Relaxed surfaces of MgRhP (Pnma)

Miller indices refer to the conventional cell with roughly a = 6.4 Å, b = 3.9 Å, c = 7.2 Å. A slab's termination, or an adsorbate's site, needn't be the most stable one. Unless it was free, the lattice is the bulk crystal's, which may come from another functional.

A (112) slab (12 Mg, 12 P and 12 Rh atoms), relaxed in RPBE:
36
Lattice="7.5677 0 0 -3.455 9.8745 0 0 0 20.6361" pbc="T T F"
P -0.454 5.129 7.29
P 2.395 2.527 7.429
Mg 4.488 4.218 7.549
Rh 0.941 7.043 7.471
Mg 2.929 9.2 7.672
Mg -0.395 2.349 7.924
Rh 1.663 0.396 7.987
Rh 4.339 1.393 8.139
Mg -1.895 7.225 8.085
P 3.1 6.53 8.247
P 0.206 9.019 8.313
Rh 1.633 4.473 8.435
Rh -1.021 4.664 9.597
P 0.317 0.25 9.837
P 5.188 2.708 9.879
Mg 2.471 1.955 10.146
Mg 1.012 6.862 10.1
Rh 3.791 7.913 10.289
Rh -1.077 8.848 10.347
Mg 5.157 0.024 10.536
Mg 3.698 4.931 10.49
P 0.982 4.178 10.757
P -1.716 6.637 10.799
Rh -0.377 2.222 11.039
Rh 4.537 2.413 12.202
P 2.508 7.742 12.323
P 3.069 0.357 12.389
Rh 1.83 5.494 12.497
Rh 4.506 6.49 12.649
Mg -2.958 9.536 12.551
Mg -1.003 4.538 12.713
Mg -0.215 7.561 12.964
Mg 1.681 2.669 13.087
P 3.774 4.359 13.207
Rh 1.773 9.718 13.166
P 6.623 1.757 13.346

A (112) slab with H added as an adsorbate (1 H, 12 Mg, 12 P and 12 Rh atoms), relaxed in RPBE with the first 18 atoms held:
37
Lattice="7.5677 0 0 -3.455 9.8745 0 0 0 20.6361" pbc="T T F"
P -0.454 5.129 6.04
P 2.395 2.527 6.179
Rh 0.941 7.043 6.221
Mg 4.488 4.218 6.299
Mg 2.929 9.2 6.422
Rh 1.663 0.396 6.737
Mg -0.395 2.349 6.674
Mg -1.895 7.225 6.835
Rh 4.339 1.393 6.889
P 3.1 6.53 6.997
P 0.206 9.019 7.063
Rh 1.633 4.473 7.185
Rh -1.021 4.664 8.347
P 0.317 0.25 8.587
P 5.188 2.708 8.629
Mg 2.471 1.955 8.896
Mg 1.012 6.862 8.85
Rh 3.791 7.913 9.039
Rh -1.072 8.859 9.096
Mg 3.712 4.95 9.244
Mg 5.174 0.024 9.281
P 0.995 4.191 9.508
P -1.721 6.647 9.544
Rh -0.369 2.24 9.763
Rh 4.525 2.408 10.921
P 3.071 0.361 11.102
P 2.52 7.76 11.103
Rh 1.872 5.524 11.232
Mg -0.995 4.518 11.425
Mg -2.916 9.448 11.383
Rh 4.561 6.524 11.522
Mg -0.216 7.579 11.718
Mg 1.693 2.673 11.819
P 3.8 4.363 11.932
Rh 1.758 9.733 11.904
P 6.658 1.723 12.049
H -2.153 7.74 12.465

A (112) slab with H added as an adsorbate (1 H, 12 Mg, 12 P and 12 Rh atoms), relaxed in RPBE with the first 18 atoms held:
37
Lattice="7.5677 0 0 -3.455 9.8745 0 0 0 20.6361" pbc="T T F"
P -0.454 5.129 6.04
P 2.395 2.527 6.179
Rh 0.941 7.043 6.221
Mg 4.488 4.218 6.299
Mg 2.929 9.2 6.422
Rh 1.663 0.396 6.737
Mg -0.395 2.349 6.674
Mg -1.895 7.225 6.835
Rh 4.339 1.393 6.889
P 3.1 6.53 6.997
P 0.206 9.019 7.063
Rh 1.633 4.473 7.185
Rh -1.021 4.664 8.347
P 0.317 0.25 8.587
P 5.188 2.708 8.629
Mg 2.471 1.955 8.896
Mg 1.012 6.862 8.85
Rh 3.791 7.913 9.039
Rh -1.079 8.847 9.089
Mg 3.684 4.915 9.241
Mg 5.155 0.027 9.284
P 1.005 4.161 9.49
P -1.729 6.634 9.561
Rh -0.371 2.227 9.796
Rh 4.51 2.412 10.937
P 3.052 0.337 11.135
P 2.495 7.757 11.084
Mg -2.972 9.522 11.305
Mg -1.115 4.488 11.379
Rh 1.756 5.496 11.362
Rh 4.431 6.468 11.368
Mg -0.257 7.573 11.706
Mg 1.674 2.638 11.827
Rh 1.753 9.726 11.905
P 3.742 4.348 11.968
P 6.624 1.745 12.105
H 0.334 5.624 12.286

A (112) slab with S added as an adsorbate (12 Mg, 12 P, 12 Rh and 1 S atoms), relaxed in RPBE with the first 18 atoms held:
37
Lattice="7.5677 0 0 -3.455 9.8745 0 0 0 20.6361" pbc="T T F"
P -0.454 5.129 6.04
P 2.395 2.527 6.179
Rh 0.941 7.043 6.221
Mg 4.488 4.218 6.299
Mg 2.929 9.2 6.422
Rh 1.663 0.396 6.737
Mg -0.395 2.349 6.674
Mg -1.895 7.225 6.835
Rh 4.339 1.393 6.889
P 3.1 6.53 6.997
P 0.206 9.019 7.063
Rh 1.633 4.473 7.185
Rh -1.021 4.664 8.347
P 0.317 0.25 8.587
P 5.188 2.708 8.629
Mg 2.471 1.955 8.896
Mg 1.012 6.862 8.85
Rh 3.791 7.913 9.039
Rh -1.076 8.827 9.078
Mg 3.712 4.933 9.221
Mg 5.14 0.013 9.289
P 0.97 4.183 9.538
P -1.699 6.622 9.535
Rh -0.376 2.23 9.81
Rh 4.508 2.377 10.944
P 3.046 0.358 11.132
P 2.529 7.757 11.083
Rh 1.903 5.527 11.19
Mg -2.938 9.501 11.295
Rh 4.567 6.511 11.391
Mg -0.92 4.559 11.67
Mg -0.211 7.569 11.703
Mg 1.78 2.703 11.914
P 3.831 4.386 11.923
P 6.518 1.685 11.983
Rh 1.728 9.698 11.956
S -0.126 2.888 13.523

A (112) slab with S added as an adsorbate (12 Mg, 12 P, 12 Rh and 1 S atoms), relaxed in RPBE with the first 18 atoms held:
37
Lattice="7.5677 0 0 -3.455 9.8745 0 0 0 20.6361" pbc="T T F"
P -0.454 5.129 6.04
P 2.395 2.527 6.179
Rh 0.941 7.043 6.221
Mg 4.488 4.218 6.299
Mg 2.929 9.2 6.422
Rh 1.663 0.396 6.737
Mg -0.395 2.349 6.674
Mg -1.895 7.225 6.835
Rh 4.339 1.393 6.889
P 3.1 6.53 6.997
P 0.206 9.019 7.063
Rh 1.633 4.473 7.185
Rh -1.021 4.664 8.347
P 0.317 0.25 8.587
P 5.188 2.708 8.629
Mg 2.471 1.955 8.896
Mg 1.012 6.862 8.85
Rh 3.791 7.913 9.039
Rh -1.069 8.852 9.142
Mg 3.726 4.952 9.214
Mg 5.16 0.029 9.265
P 0.975 4.173 9.488
P -1.724 6.653 9.567
Rh -0.363 2.24 9.778
Rh 4.565 2.446 10.945
P 3.118 0.396 11.12
P 2.533 7.767 11.072
Rh 1.88 5.482 11.151
Mg -2.924 9.562 11.286
Rh 4.496 6.52 11.489
Mg -0.899 4.538 11.659
Mg -0.039 7.683 11.833
Mg 1.69 2.64 11.852
P 3.712 4.332 11.902
Rh 1.848 9.781 11.886
P 6.692 1.805 12.1
S -1.405 6.346 13.257

A (112) slab (20 Mg, 20 P and 20 Rh atoms), relaxed in r2SCAN:
60
Lattice="7.4731 0 0 -3.4196 9.7412 0 0 0 25.4136" pbc="T T F"
P 2.358 2.515 7.364
P -0.493 5.081 7.368
Mg 4.41 4.197 7.506
Rh 0.924 6.956 7.508
Mg 2.897 9.071 7.632
Mg -0.379 2.342 7.849
Rh 1.654 0.395 7.973
Rh 4.292 1.395 8.033
Mg -1.889 7.177 8.118
P 3.05 6.45 8.27
P 0.211 8.924 8.297
Rh 1.581 4.411 8.43
P 5.143 2.665 9.719
Rh -1.054 4.637 9.661
P 0.331 0.235 9.802
Mg 2.408 1.99 10.005
Mg 0.951 6.77 10.087
Rh 3.731 7.79 10.33
Rh -1.057 8.768 10.373
Mg 5.115 0.042 10.471
Mg 3.63 4.876 10.489
P 0.981 4.141 10.724
P -1.755 6.575 10.835
Rh -0.389 2.167 10.998
Rh 4.41 2.357 11.981
P 3.076 0.404 12.181
P 2.38 7.723 12.239
Mg -1.103 4.485 12.514
Mg -3.001 9.433 12.456
Rh 1.71 5.484 12.593
Rh 4.371 6.524 12.821
Mg -0.29 7.522 12.899
Mg 1.609 2.575 12.958
P 6.424 1.862 13.233
P 3.7 4.284 13.174
Rh 1.67 9.651 13.433
Rh 2.416 0.1 14.416
P 0.362 5.432 14.579
P -2.374 7.866 14.689
Mg 4.384 2.224 14.943
Mg 2.45 7.132 14.925
Rh -0.336 3.239 15.04
Rh 2.349 4.217 15.084
Mg 5.13 5.238 15.327
Mg 7.091 0.276 15.409
P 1.695 2.032 15.611
P 0.937 9.342 15.694
Rh -0.339 7.37 15.752
Rh 4.499 7.596 16.984
P 5.87 3.083 17.116
P 3.03 5.557 17.144
Mg 0.496 4.83 17.295
Rh 5.207 0.871 17.381
Rh 0.373 1.871 17.44
Mg -1.014 9.666 17.565
Mg 3.183 2.937 17.782
Rh 5.156 5.052 17.905
Mg 1.67 7.811 17.907
P -0.9 6.926 18.046
P 3.723 9.493 18.05

A (101) slab (12 Mg, 12 P and 12 Rh atoms), relaxed in r2SCAN:
36
Lattice="3.8918 0 0 0 9.5623 0 0 0 27.1117" pbc="T T F"
P 0.973 7.115 7.138
Mg 2.919 8.998 7.208
Mg 0.973 4.493 7.386
Rh 2.919 2.224 7.993
P 0.973 1.049 8.275
Rh 2.919 6.457 8.375
P 2.919 4.212 9.23
Rh 0.973 8.363 9.297
Rh 0.973 3.034 9.857
Mg 2.919 0.825 10.258
Mg 0.973 5.771 10.449
P 2.919 7.647 10.392
P 0.973 1.892 11.939
Mg 2.919 3.784 11.939
Mg 0.973 8.712 12.094
Rh 2.919 6.604 12.518
Rh 2.919 1.155 13.098
P 0.973 5.332 13.144
Rh 0.973 3.101 14.013
P 2.919 8.487 13.967
Rh 0.973 7.215 14.593
Mg 2.919 5.107 15.017
Mg 0.973 0.472 15.172
P 2.919 2.365 15.173
P 0.973 6.172 16.719
Mg 2.919 8.048 16.662
Mg 0.973 3.431 16.854
Rh 2.919 1.222 17.254
Rh 2.919 5.456 17.814
P 0.973 0.045 17.882
Rh 0.973 7.362 18.737
P 2.919 3.207 18.837
Rh 0.973 2.032 19.119
Mg 2.919 9.326 19.726
Mg 0.973 4.821 19.904
P 2.919 6.704 19.973

A (210) slab (20 Mg, 20 P and 20 Rh atoms), relaxed in r2SCAN:
60
Lattice="7.1229 0 0 0 10.0641 0 0 0 25.7857" pbc="T T F"
P 2.697 2.485 7.161
P 0.864 7.517 7.161
Mg 1.382 4.817 7.405
Mg 2.18 9.849 7.405
Rh 0.553 2.056 8.009
Rh 3.009 7.088 8.009
Rh 4.036 4.1 8.229
Rh 6.648 9.132 8.229
Mg 4.901 1.414 8.352
Mg 5.783 6.447 8.352
P 6.306 3.788 8.668
P 4.378 8.82 8.668
P 0.817 0.436 9.586
P 2.745 5.468 9.586
Mg 2.364 2.708 9.878
Mg 1.198 7.74 9.878
Rh 0.447 4.933 10.336
Rh 3.115 9.965 10.336
Rh 6.685 2.17 10.62
Rh 4 7.202 10.62
Mg 4.846 4.347 10.922
Mg 5.838 9.379 10.922
P 4.466 1.609 11.21
P 6.218 6.641 11.21
P 0.927 3.429 12.088
P 2.635 8.461 12.088
Mg 1.21 0.69 12.357
Mg 2.352 5.722 12.357
Rh 3.176 2.881 12.735
Rh 0.386 7.914 12.735
Rh 3.947 0.128 13.051
Rh 6.737 5.161 13.051
Mg 5.913 2.32 13.429
Mg 4.771 7.352 13.429
P 4.488 4.613 13.697
P 6.196 9.645 13.697
P 2.657 1.401 14.576
P 0.905 6.433 14.576
Mg 1.285 3.695 14.863
Mg 2.277 8.727 14.863
Rh 0.438 0.84 15.166
Rh 3.123 5.872 15.166
Rh 4.008 3.109 15.45
Rh 6.676 8.141 15.45
Mg 4.759 0.302 15.908
Mg 5.925 5.334 15.908
P 6.306 2.574 16.2
P 4.378 7.606 16.2
P 2.745 4.254 17.117
P 0.817 9.286 17.117
Mg 2.222 1.595 17.434
Mg 1.34 6.628 17.434
Rh 0.475 3.942 17.556
Rh 3.087 8.974 17.556
Rh 6.57 0.954 17.777
Rh 4.114 5.986 17.777
Mg 4.943 3.225 18.381
Mg 5.741 8.257 18.381
P 4.426 0.525 18.625
P 6.259 5.557 18.625

A (001) slab (8 Mg, 8 P and 8 Rh atoms), relaxed in r2SCAN:
24
Lattice="3.8918 0 0 0 6.3797 0 0 0 27.5196" pbc="T T F"
Mg 0.973 3.329 7.273
P 2.919 1.383 7.575
Rh 2.919 5.431 8.222
Rh 0.973 0.989 8.831
P 0.973 5.031 9.336
Mg 2.919 3.051 9.665
Mg 2.919 6.261 10.789
P 0.973 1.799 11.084
Rh 0.973 4.149 11.53
Rh 2.919 2.197 12.408
P 2.919 4.556 12.865
Mg 0.973 0.103 13.24
Mg 0.973 3.293 14.28
P 2.919 1.366 14.654
Rh 2.919 5.387 15.111
Rh 0.973 0.959 15.989
P 0.973 4.989 16.436
Mg 2.919 3.071 16.731
Mg 2.919 6.241 17.855
P 0.973 1.841 18.184
Rh 0.973 4.179 18.689
Rh 2.919 2.241 19.297
P 2.919 4.573 19.945
Mg 0.973 0.139 20.246
